Relaxed structures: Fm-3m Co2FeGa(110) on Pm-3m CuAu3(110)

1 cell of Co2FeGa(110) on 1 of CuAu3(110), with [1-10] along [001]; the film is strained by +0.0% and +0.0% in the plane and +0.0% along its normal. The learned potential PET-MAD placed the film on the substrate, for up to three pairs of terminations. DFT then relaxed up to 6 Å on each side of the interface, with the rest of the substrate held and the rest of the film rigid, and the same atoms of each slab alone.

The interface (15 Au, 12 Co, 5 Cu, 6 Fe and 6 Ga atoms), relaxed in r2SCAN+rVV10:
44
Lattice="3.9988 0 0 0 5.6551 0 0 0 38.4" pbc="T T F"
Au 2 1.36 6.911
Au 2.001 4.301 6.915
Cu 0 0.005 8.187
Au 0.001 2.829 8.22
Au 1.999 1.426 9.717
Au 1.999 4.231 9.717
Au 0 0.001 11.098
Cu 3.998 2.83 11.104
Au 1.999 1.414 12.526
Au 1.999 4.241 12.526
Cu 0 0 13.939
Au 0 2.828 13.939
Au 2.002 1.42 15.364
Au 2.002 4.242 15.361
Cu 0.005 2.83 16.749
Au 0.007 0.002 16.757
Au 2.009 1.401 18.21
Au 2.009 4.251 18.204
Cu 0.005 0 19.482
Au 0.011 2.829 19.481
Ga 2.042 0.001 21.344
Fe 2.04 2.829 21.481
Co 0.045 1.372 21.551
Co 0.045 4.285 21.552
Co 2.046 1.408 23.445
Co 2.046 4.25 23.445
Fe 0.047 0.002 23.511
Ga 0.047 2.829 23.507
Ga 2.048 0.002 25.476
Co 0.049 1.415 25.486
Fe 2.048 2.829 25.474
Co 0.049 4.243 25.486
Fe 0.05 0.002 27.481
Co 2.05 1.415 27.481
Ga 0.05 2.829 27.481
Co 2.05 4.243 27.481
Ga 2.05 0.002 29.479
Co 0.05 1.415 29.479
Fe 2.05 2.829 29.479
Co 0.05 4.243 29.479
Fe 0.05 0.002 31.476
Co 2.05 1.415 31.476
Ga 0.05 2.829 31.476
Co 2.05 4.243 31.476

The strained slab of Fm-3m Co2FeGa(110) alone (12 Co, 6 Fe and 6 Ga atoms), relaxed in r2SCAN+rVV10:
24
Lattice="3.9988 0 0 0 5.6551 0 0 0 23.04" pbc="T T F"
Ga 2.084 0.004 6.418
Co 0.085 1.407 6.538
Co 0.085 4.257 6.538
Fe 2.084 2.832 6.591
Fe 0.084 0.004 8.513
Co 2.084 1.413 8.501
Ga 0.084 2.832 8.536
Co 2.084 4.25 8.501
Ga 2.084 0.004 10.517
Co 0.084 1.413 10.518
Fe 2.084 2.832 10.519
Co 0.084 4.25 10.518
Fe 0.084 0.004 12.519
Co 2.083 1.418 12.519
Ga 0.084 2.832 12.519
Co 2.083 4.245 12.519
Ga 2.083 0.004 14.517
Co 0.084 1.418 14.517
Fe 2.083 2.832 14.517
Co 0.084 4.245 14.517
Fe 0.084 0.004 16.515
Co 2.083 1.418 16.515
Ga 0.084 2.832 16.515
Co 2.083 4.245 16.515

The interface (15 Au, 12 Co, 5 Cu, 6 Fe and 6 Ga atoms), relaxed in r2SCAN+rVV10:
44
Lattice="3.9988 0 0 0 5.6551 0 0 0 38.4" pbc="T T F"
Au 0.001 5.654 6.857
Cu 0.001 2.828 7.003
Au 2 1.435 8.03
Au 2 4.219 8.032
Cu 3.994 0.001 9.576
Au 0 2.828 9.613
Au 1.999 1.402 10.952
Au 1.999 4.251 10.952
Au 0 0 12.375
Cu 0 2.828 12.375
Au 1.999 1.414 13.789
Au 1.999 4.241 13.789
Cu 0 0.006 15.204
Au 0 2.826 15.202
Au 1.999 1.43 16.624
Au 1.999 4.244 16.602
Au 3.998 0.005 17.987
Cu 3.996 2.81 18.017
Au 1.995 4.183 19.398
Au 2 1.408 19.453
Ga 0.003 4.205 21.409
Fe 0.004 1.387 21.526
Co 2.004 2.817 21.6
Co 2.003 5.601 21.595
Co 0.004 2.807 23.497
Co 0.004 5.616 23.495
Ga 2.003 1.382 23.575
Fe 2.003 4.216 23.576
Fe 0.004 1.385 25.535
Co 2.003 2.8 25.543
Ga 0.004 4.214 25.537
Co 2.003 5.627 25.545
Ga 2.003 1.385 27.541
Co 0.004 2.799 27.541
Fe 2.003 4.213 27.541
Co 0.004 5.627 27.541
Fe 0.004 1.385 29.539
Co 2.003 2.799 29.539
Ga 0.004 4.213 29.539
Co 2.003 5.627 29.539
Ga 2.003 1.385 31.537
Co 0.004 2.799 31.537
Fe 2.003 4.213 31.537
Co 0.004 5.627 31.537

The interface (15 Au, 12 Co, 5 Cu, 6 Fe and 6 Ga atoms), relaxed in r2SCAN+rVV10:
44
Lattice="3.9988 0 0 0 5.6551 0 0 0 38.4" pbc="T T F"
Au 2.003 4.532 6.506
Au 0.003 2.819 7.601
Cu 0.003 5.654 7.734
Au 2.001 1.325 8.848
Au 1.999 4.126 9.178
Au 0.001 0.047 10.476
Cu 0 2.774 10.468
Au 1.999 1.414 11.892
Au 1.999 4.241 11.892
Cu 0 0 13.306
Au 0 2.828 13.306
Au 2 4.317 14.641
Au 1.999 1.483 14.806
Au 0 0.027 16.172
Cu 3.998 2.726 16.195
Au 1.998 4.027 17.343
Au 2.002 1.324 17.798
Cu 0.004 0.081 18.86
Au 0.003 2.677 19.397
Au 2.003 4.631 19.919
Ga 0.013 1.646 21.795
Co 2.013 3.018 21.852
Fe 0.011 4.527 21.861
Co 2.013 0.349 21.968
Co 0.013 0.265 23.848
Co 0.013 3.103 23.828
Fe 2.013 1.701 23.893
Ga 2.012 4.499 23.869
Co 2.013 0.277 25.863
Ga 0.013 1.691 25.864
Co 2.013 3.107 25.872
Fe 0.013 4.518 25.864
Co 0.013 0.278 27.867
Fe 2.013 1.692 27.867
Co 0.013 3.106 27.867
Ga 2.013 4.519 27.867
Co 2.013 0.278 29.865
Ga 0.013 1.692 29.865
Co 2.013 3.106 29.865
Fe 0.013 4.519 29.865
Co 0.013 0.278 31.863
Fe 2.013 1.692 31.863
Co 0.013 3.106 31.863
Ga 2.013 4.519 31.863
